Relaxed surfaces of Fe3GaB (C2/m)

Miller indices refer to the conventional cell with roughly a = 9.6 Å, b = 2.8 Å, c = 8.0 Å, beta = 91.5°. A slab's termination, or an adsorbate's site, needn't be the most stable one. Unless it was free, the lattice is the bulk crystal's, which may come from another functional.

A (001) slab (8 B, 24 Fe and 8 Ga atoms), relaxed in RPBE:
40
Lattice="2.8678 0 0 0 9.751 0 0 0 28.7734" pbc="T T F"
Ga 1.445 1.638 7.089
Ga 0.011 6.513 7.089
Fe 0.011 3.73 7.711
Fe 1.445 8.605 7.711
Fe 0.011 0.592 9.027
Fe 1.445 5.467 9.027
Fe 1.445 2.743 9.448
Fe 0.011 7.618 9.448
B 0.011 4.14 9.933
B 1.445 9.016 9.933
B 1.445 0.95 10.669
B 0.011 5.826 10.669
Fe 1.445 4.493 11.397
Fe 0.011 9.369 11.397
Fe 0.011 2.293 11.468
Fe 1.445 7.169 11.468
Fe 1.445 0.741 13.09
Fe 0.011 5.616 13.09
Ga 1.445 3.367 13.585
Ga 0.011 8.243 13.585
Ga 0.011 1.495 15.136
Ga 1.445 6.371 15.136
Fe 0.011 4.122 15.631
Fe 1.445 8.998 15.631
Fe 0.011 0.37 17.324
Fe 1.445 2.57 17.253
Fe 1.445 5.245 17.324
Fe 0.011 7.446 17.253
B 0.011 3.913 18.052
B 1.445 8.789 18.052
B 1.445 0.723 18.787
B 0.011 5.599 18.787
Fe 0.011 2.121 19.273
Fe 1.445 6.996 19.273
Fe 1.445 4.272 19.694
Fe 0.011 9.147 19.694
Fe 1.445 1.134 21.01
Fe 0.011 6.009 21.01
Ga 0.011 3.226 21.632
Ga 1.445 8.101 21.632

A (001) slab with Cl added as an adsorbate (24 B, 1 Cl, 72 Fe and 24 Ga atoms, net moment 0.1 μB), relaxed in RPBE with the first 60 atoms held:
121
Lattice="8.6034 0 0 0 9.751 0 0 0 28.7734" pbc="T T F"
Ga 1.445 1.638 5.839
Ga 4.313 1.638 5.839
Ga 7.181 1.638 5.839
Ga 0.011 6.513 5.839
Ga 2.879 6.513 5.839
Ga 5.747 6.513 5.839
Fe 0.011 3.73 6.461
Fe 2.879 3.73 6.461
Fe 5.747 3.73 6.461
Fe 1.445 8.605 6.461
Fe 4.313 8.605 6.461
Fe 7.181 8.605 6.461
Fe 0.011 0.592 7.777
Fe 2.879 0.592 7.777
Fe 5.747 0.592 7.777
Fe 1.445 5.467 7.777
Fe 4.313 5.467 7.777
Fe 7.181 5.467 7.777
Fe 1.445 2.743 8.198
Fe 4.313 2.743 8.198
Fe 7.181 2.743 8.198
Fe 0.011 7.618 8.198
Fe 2.879 7.618 8.198
Fe 5.747 7.618 8.198
B 0.011 4.14 8.683
B 2.879 4.14 8.683
B 5.747 4.14 8.683
B 1.445 9.016 8.683
B 4.313 9.016 8.683
B 7.181 9.016 8.683
B 1.445 0.95 9.419
B 4.313 0.95 9.419
B 7.181 0.95 9.419
B 0.011 5.826 9.419
B 2.879 5.826 9.419
B 5.747 5.826 9.419
Fe 1.445 4.493 10.147
Fe 4.313 4.493 10.147
Fe 7.181 4.493 10.147
Fe 0.011 9.369 10.147
Fe 2.879 9.369 10.147
Fe 5.747 9.369 10.147
Fe 0.011 2.293 10.218
Fe 2.879 2.293 10.218
Fe 5.747 2.293 10.218
Fe 1.445 7.169 10.218
Fe 4.313 7.169 10.218
Fe 7.181 7.169 10.218
Fe 1.445 0.741 11.84
Fe 4.313 0.741 11.84
Fe 7.181 0.741 11.84
Fe 0.011 5.616 11.84
Fe 2.879 5.616 11.84
Fe 5.747 5.616 11.84
Ga 1.445 3.367 12.335
Ga 4.313 3.367 12.335
Ga 7.181 3.367 12.335
Ga 0.011 8.243 12.335
Ga 2.879 8.243 12.335
Ga 5.747 8.243 12.335
Ga 0.012 1.497 13.894
Ga 2.878 1.497 13.894
Ga 5.747 1.499 13.884
Ga 1.445 6.374 13.884
Ga 4.309 6.375 13.879
Ga 7.184 6.375 13.879
Fe 0.014 4.12 14.379
Fe 2.876 4.12 14.379
Fe 5.747 4.124 14.379
Fe 1.445 9.004 14.384
Fe 4.307 9.006 14.384
Fe 7.187 9.006 14.384
Fe 1.445 2.57 16.013
Fe 4.304 2.565 16.008
Fe 7.189 2.565 16.008
Fe 0.015 7.452 16.006
Fe 2.875 7.452 16.006
Fe 5.747 7.453 15.984
Fe 0.022 0.373 16.091
Fe 2.868 0.373 16.091
Fe 5.747 0.378 16.074
Fe 1.445 5.245 16.07
Fe 4.308 5.247 16.059
Fe 7.186 5.247 16.059
B 0.011 3.912 16.801
B 2.878 3.912 16.801
B 5.747 3.912 16.776
B 1.445 8.793 16.813
B 4.312 8.794 16.795
B 7.182 8.794 16.795
B 4.306 0.726 17.542
B 7.187 0.726 17.542
B 0.009 5.602 17.534
B 2.88 5.602 17.534
B 5.747 5.597 17.516
B 1.445 0.707 17.595
Fe 0.022 2.117 18.045
Fe 2.868 2.117 18.045
Fe 5.747 2.129 18.02
Fe 1.445 7.004 18.03
Fe 4.322 6.994 18
Fe 7.171 6.994 18
Fe 1.445 4.28 18.437
Fe 4.317 4.276 18.421
Fe 7.176 4.276 18.421
Fe 5.747 9.153 18.43
Fe 0.005 9.129 18.458
Fe 2.885 9.129 18.458
Fe 0.001 6.039 19.749
Fe 2.889 6.039 19.749
Fe 5.747 5.958 19.743
Fe 4.32 1.147 19.754
Fe 7.173 1.147 19.754
Fe 1.445 1.072 19.874
Ga 5.747 3.242 20.387
Ga 2.894 3.274 20.363
Ga 8.599 3.274 20.363
Ga 4.35 8.073 20.355
Ga 7.143 8.073 20.355
Ga 1.445 8.044 20.457
Cl 1.445 0.045 22.106

A (001) slab with Cl added as an adsorbate (24 B, 1 Cl, 72 Fe and 24 Ga atoms, net moment 0.1 μB), relaxed in RPBE with the first 60 atoms held:
121
Lattice="8.6034 0 0 0 9.751 0 0 0 28.7734" pbc="T T F"
Ga 1.445 1.638 5.839
Ga 4.313 1.638 5.839
Ga 7.181 1.638 5.839
Ga 0.011 6.513 5.839
Ga 2.879 6.513 5.839
Ga 5.747 6.513 5.839
Fe 0.011 3.73 6.461
Fe 2.879 3.73 6.461
Fe 5.747 3.73 6.461
Fe 1.445 8.605 6.461
Fe 4.313 8.605 6.461
Fe 7.181 8.605 6.461
Fe 0.011 0.592 7.777
Fe 2.879 0.592 7.777
Fe 5.747 0.592 7.777
Fe 1.445 5.467 7.777
Fe 4.313 5.467 7.777
Fe 7.181 5.467 7.777
Fe 1.445 2.743 8.198
Fe 4.313 2.743 8.198
Fe 7.181 2.743 8.198
Fe 0.011 7.618 8.198
Fe 2.879 7.618 8.198
Fe 5.747 7.618 8.198
B 0.011 4.14 8.683
B 2.879 4.14 8.683
B 5.747 4.14 8.683
B 1.445 9.016 8.683
B 4.313 9.016 8.683
B 7.181 9.016 8.683
B 1.445 0.95 9.419
B 4.313 0.95 9.419
B 7.181 0.95 9.419
B 0.011 5.826 9.419
B 2.879 5.826 9.419
B 5.747 5.826 9.419
Fe 1.445 4.493 10.147
Fe 4.313 4.493 10.147
Fe 7.181 4.493 10.147
Fe 0.011 9.369 10.147
Fe 2.879 9.369 10.147
Fe 5.747 9.369 10.147
Fe 0.011 2.293 10.218
Fe 2.879 2.293 10.218
Fe 5.747 2.293 10.218
Fe 1.445 7.169 10.218
Fe 4.313 7.169 10.218
Fe 7.181 7.169 10.218
Fe 1.445 0.741 11.84
Fe 4.313 0.741 11.84
Fe 7.181 0.741 11.84
Fe 0.011 5.616 11.84
Fe 2.879 5.616 11.84
Fe 5.747 5.616 11.84
Ga 1.445 3.367 12.335
Ga 4.313 3.367 12.335
Ga 7.181 3.367 12.335
Ga 0.011 8.243 12.335
Ga 2.879 8.243 12.335
Ga 5.747 8.243 12.335
Ga 0.012 1.497 13.882
Ga 2.878 1.497 13.882
Ga 5.747 1.503 13.875
Ga 1.445 6.374 13.893
Ga 4.309 6.374 13.888
Ga 7.184 6.374 13.888
Fe 0.017 4.129 14.382
Fe 2.872 4.129 14.382
Fe 5.747 4.135 14.38
Fe 1.445 8.992 14.381
Fe 4.314 8.997 14.379
Fe 7.179 8.997 14.379
Fe 1.445 2.578 15.999
Fe 4.313 2.58 15.995
Fe 7.18 2.58 15.995
Fe 0.02 7.443 16.025
Fe 2.87 7.443 16.025
Fe 5.747 7.44 16.003
Fe 0.014 0.37 16.065
Fe 2.876 0.37 16.065
Fe 5.747 0.382 16.059
Fe 4.308 5.25 16.079
Fe 7.185 5.25 16.079
Fe 1.445 5.256 16.09
B 0.01 3.92 16.8
B 2.88 3.92 16.8
B 5.747 3.922 16.802
B 1.445 8.794 16.806
B 4.315 8.791 16.784
B 7.178 8.791 16.784
B 1.445 0.728 17.537
B 4.315 0.73 17.523
B 7.178 0.73 17.523
B 5.747 5.61 17.533
B 0.015 5.601 17.563
B 2.874 5.601 17.563
Fe 0.004 2.123 18.005
Fe 2.886 2.123 18.005
Fe 5.747 2.127 18.013
Fe 4.306 6.998 18.027
Fe 7.188 6.998 18.027
Fe 1.445 7.006 18.084
Fe 1.445 4.25 18.445
Fe 5.747 9.15 18.41
Fe 2.898 9.154 18.433
Fe 8.595 9.154 18.433
Fe 4.312 4.283 18.451
Fe 7.181 4.283 18.451
Fe 4.323 1.125 19.75
Fe 7.171 1.125 19.75
Fe 1.445 1.186 19.748
Fe 2.894 5.941 19.82
Fe 8.599 5.941 19.82
Fe 5.747 6.013 19.752
Ga 1.445 8.375 20.347
Ga 2.901 3.195 20.371
Ga 5.747 3.224 20.381
Ga 8.592 3.195 20.371
Ga 4.359 8.114 20.36
Ga 7.134 8.114 20.36
Cl 1.445 6.202 21.835

A (001) slab (24 B, 72 Fe and 24 Ga atoms), relaxed in RPBE with the first 60 atoms held:
120
Lattice="8.6034 0 0 0 9.751 0 0 0 28.7734" pbc="T T F"
Ga 1.445 1.638 5.839
Ga 4.313 1.638 5.839
Ga 7.181 1.638 5.839
Ga 0.011 6.513 5.839
Ga 2.879 6.513 5.839
Ga 5.747 6.513 5.839
Fe 0.011 3.73 6.461
Fe 2.879 3.73 6.461
Fe 5.747 3.73 6.461
Fe 1.445 8.605 6.461
Fe 4.313 8.605 6.461
Fe 7.181 8.605 6.461
Fe 0.011 0.592 7.777
Fe 2.879 0.592 7.777
Fe 5.747 0.592 7.777
Fe 1.445 5.467 7.777
Fe 4.313 5.467 7.777
Fe 7.181 5.467 7.777
Fe 1.445 2.743 8.198
Fe 4.313 2.743 8.198
Fe 7.181 2.743 8.198
Fe 0.011 7.618 8.198
Fe 2.879 7.618 8.198
Fe 5.747 7.618 8.198
B 0.011 4.14 8.683
B 2.879 4.14 8.683
B 5.747 4.14 8.683
B 1.445 9.016 8.683
B 4.313 9.016 8.683
B 7.181 9.016 8.683
B 1.445 0.95 9.419
B 4.313 0.95 9.419
B 7.181 0.95 9.419
B 0.011 5.826 9.419
B 2.879 5.826 9.419
B 5.747 5.826 9.419
Fe 1.445 4.493 10.147
Fe 4.313 4.493 10.147
Fe 7.181 4.493 10.147
Fe 0.011 9.369 10.147
Fe 2.879 9.369 10.147
Fe 5.747 9.369 10.147
Fe 0.011 2.293 10.218
Fe 2.879 2.293 10.218
Fe 5.747 2.293 10.218
Fe 1.445 7.169 10.218
Fe 4.313 7.169 10.218
Fe 7.181 7.169 10.218
Fe 1.445 0.741 11.84
Fe 4.313 0.741 11.84
Fe 7.181 0.741 11.84
Fe 0.011 5.616 11.84
Fe 2.879 5.616 11.84
Fe 5.747 5.616 11.84
Ga 1.445 3.367 12.335
Ga 4.313 3.367 12.335
Ga 7.181 3.367 12.335
Ga 0.011 8.243 12.335
Ga 2.879 8.243 12.335
Ga 5.747 8.243 12.335
Ga 0.011 1.498 13.885
Ga 2.879 1.498 13.885
Ga 5.747 1.497 13.885
Ga 1.445 6.373 13.886
Ga 4.313 6.373 13.886
Ga 7.181 6.373 13.886
Fe 0.011 4.125 14.381
Fe 2.879 4.125 14.381
Fe 5.747 4.125 14.381
Fe 1.445 9 14.38
Fe 4.312 8.999 14.38
Fe 7.181 8.999 14.38
Fe 1.445 2.576 16.003
Fe 4.312 2.575 16.003
Fe 7.181 2.575 16.003
Fe 0.011 7.45 16.004
Fe 2.879 7.45 16.004
Fe 5.747 7.449 16.004
Fe 0.011 0.373 16.073
Fe 2.879 0.373 16.073
Fe 5.747 0.373 16.073
Fe 1.445 5.249 16.075
Fe 4.313 5.249 16.075
Fe 7.181 5.249 16.075
B 0.011 3.918 16.801
B 2.879 3.918 16.801
B 5.747 3.917 16.8
B 1.445 8.793 16.8
B 4.313 8.793 16.8
B 7.181 8.793 16.8
B 1.445 0.728 17.537
B 4.313 0.728 17.535
B 7.181 0.728 17.535
B 0.011 5.603 17.539
B 2.879 5.603 17.539
B 5.747 5.603 17.539
Fe 0.011 2.125 18.021
Fe 2.879 2.125 18.021
Fe 5.747 2.125 18.022
Fe 1.445 7 18.023
Fe 4.313 7 18.024
Fe 7.181 7 18.024
Fe 1.445 4.275 18.444
Fe 4.312 4.275 18.444
Fe 7.181 4.275 18.444
Fe 0.011 9.152 18.443
Fe 2.879 9.152 18.443
Fe 5.747 9.151 18.441
Fe 1.445 1.138 19.758
Fe 4.311 1.14 19.757
Fe 7.182 1.14 19.757
Fe 0.011 6.015 19.762
Fe 2.879 6.015 19.762
Fe 5.747 6.011 19.762
Ga 0.011 3.23 20.383
Ga 2.879 3.23 20.383
Ga 5.747 3.229 20.382
Ga 1.445 8.108 20.38
Ga 4.313 8.107 20.382
Ga 7.18 8.107 20.382

A (001) slab with N added as an adsorbate (16 B, 48 Fe, 16 Ga and 1 N atoms, net moment 0.2 μB), relaxed in RPBE with the first 60 atoms held:
81
Lattice="5.7356 0 0 0 9.751 0 0 0 28.7734" pbc="T T F"
Ga 1.445 1.638 5.839
Ga 4.313 1.638 5.839
Ga 0.011 6.513 5.839
Ga 2.879 6.513 5.839
Fe 0.011 3.73 6.461
Fe 2.879 3.73 6.461
Fe 1.445 8.605 6.461
Fe 4.313 8.605 6.461
Fe 0.011 0.592 7.777
Fe 2.879 0.592 7.777
Fe 1.445 5.467 7.777
Fe 4.313 5.467 7.777
Fe 1.445 2.743 8.198
Fe 4.313 2.743 8.198
Fe 0.011 7.618 8.198
Fe 2.879 7.618 8.198
B 0.011 4.14 8.683
B 2.879 4.14 8.683
B 1.445 9.016 8.683
B 4.313 9.016 8.683
B 1.445 0.95 9.419
B 4.313 0.95 9.419
B 0.011 5.826 9.419
B 2.879 5.826 9.419
Fe 1.445 4.493 10.147
Fe 4.313 4.493 10.147
Fe 0.011 9.369 10.147
Fe 2.879 9.369 10.147
Fe 0.011 2.293 10.218
Fe 2.879 2.293 10.218
Fe 1.445 7.169 10.218
Fe 4.313 7.169 10.218
Fe 1.445 0.741 11.84
Fe 4.313 0.741 11.84
Fe 0.011 5.616 11.84
Fe 2.879 5.616 11.84
Ga 1.445 3.367 12.335
Ga 4.313 3.367 12.335
Ga 0.011 8.243 12.335
Ga 2.879 8.243 12.335
Ga 0.011 1.495 13.886
Ga 2.879 1.495 13.886
Ga 1.445 6.371 13.886
Ga 4.313 6.371 13.886
Fe 0.011 4.122 14.381
Fe 2.879 4.122 14.381
Fe 1.445 8.998 14.381
Fe 4.313 8.998 14.381
Fe 1.445 2.57 16.003
Fe 4.313 2.57 16.003
Fe 0.011 7.446 16.003
Fe 2.879 7.446 16.003
Fe 0.011 0.37 16.074
Fe 2.879 0.37 16.074
Fe 1.445 5.245 16.074
Fe 4.313 5.245 16.074
B 0.011 3.913 16.802
B 2.879 3.913 16.802
B 1.445 8.789 16.802
B 4.313 8.789 16.802
B 1.452 0.729 17.538
B 4.306 0.729 17.538
B 0.011 5.602 17.535
B 2.879 5.603 17.538
Fe 0.011 2.126 18.027
Fe 2.879 2.118 18.035
Fe 1.449 7.001 18.039
Fe 4.309 7.001 18.039
Fe 1.448 4.267 18.433
Fe 4.31 4.267 18.433
Fe 0.011 9.135 18.402
Fe 2.879 9.138 18.441
Fe 0.011 6 19.746
Fe 1.398 1.063 19.801
Fe 4.36 1.063 19.801
Fe 2.879 5.897 19.791
Ga 2.879 3.179 20.385
Ga 0.011 3.311 20.365
N 0.011 9.572 20.384
Ga 1.47 8.031 20.462
Ga 4.288 8.031 20.462

A (001) slab (16 B, 48 Fe and 16 Ga atoms), relaxed in RPBE with the first 60 atoms held:
80
Lattice="5.7356 0 0 0 9.751 0 0 0 28.7734" pbc="T T F"
Ga 1.445 1.638 5.839
Ga 4.313 1.638 5.839
Ga 0.011 6.513 5.839
Ga 2.879 6.513 5.839
Fe 0.011 3.73 6.461
Fe 2.879 3.73 6.461
Fe 1.445 8.605 6.461
Fe 4.313 8.605 6.461
Fe 0.011 0.592 7.777
Fe 2.879 0.592 7.777
Fe 1.445 5.467 7.777
Fe 4.313 5.467 7.777
Fe 1.445 2.743 8.198
Fe 4.313 2.743 8.198
Fe 0.011 7.618 8.198
Fe 2.879 7.618 8.198
B 0.011 4.14 8.683
B 2.879 4.14 8.683
B 1.445 9.016 8.683
B 4.313 9.016 8.683
B 1.445 0.95 9.419
B 4.313 0.95 9.419
B 0.011 5.826 9.419
B 2.879 5.826 9.419
Fe 1.445 4.493 10.147
Fe 4.313 4.493 10.147
Fe 0.011 9.369 10.147
Fe 2.879 9.369 10.147
Fe 0.011 2.293 10.218
Fe 2.879 2.293 10.218
Fe 1.445 7.169 10.218
Fe 4.313 7.169 10.218
Fe 1.445 0.741 11.84
Fe 4.313 0.741 11.84
Fe 0.011 5.616 11.84
Fe 2.879 5.616 11.84
Ga 1.445 3.367 12.335
Ga 4.313 3.367 12.335
Ga 0.011 8.243 12.335
Ga 2.879 8.243 12.335
Ga 0.011 1.495 13.886
Ga 2.879 1.495 13.886
Ga 1.445 6.371 13.886
Ga 4.313 6.371 13.886
Fe 0.011 4.122 14.381
Fe 2.879 4.122 14.381
Fe 1.445 8.998 14.381
Fe 4.313 8.998 14.381
Fe 1.445 2.57 16.003
Fe 4.313 2.57 16.003
Fe 0.011 7.446 16.003
Fe 2.879 7.446 16.003
Fe 0.011 0.37 16.074
Fe 2.879 0.37 16.074
Fe 1.445 5.245 16.074
Fe 4.313 5.245 16.074
B 0.011 3.913 16.802
B 2.879 3.913 16.802
B 1.445 8.789 16.802
B 4.313 8.789 16.802
B 1.445 0.723 17.538
B 4.312 0.723 17.538
B 0.011 5.599 17.538
B 2.879 5.598 17.539
Fe 0.011 2.121 18.023
Fe 2.879 2.121 18.023
Fe 1.445 6.996 18.023
Fe 4.312 6.996 18.023
Fe 1.445 4.271 18.444
Fe 4.313 4.271 18.444
Fe 0.011 9.146 18.442
Fe 2.879 9.147 18.443
Fe 1.446 1.133 19.76
Fe 4.311 1.133 19.76
Fe 0.011 6.009 19.761
Fe 2.879 6.008 19.762
Ga 0.011 3.223 20.382
Ga 2.879 3.226 20.383
Ga 1.445 8.103 20.382
Ga 4.313 8.103 20.382
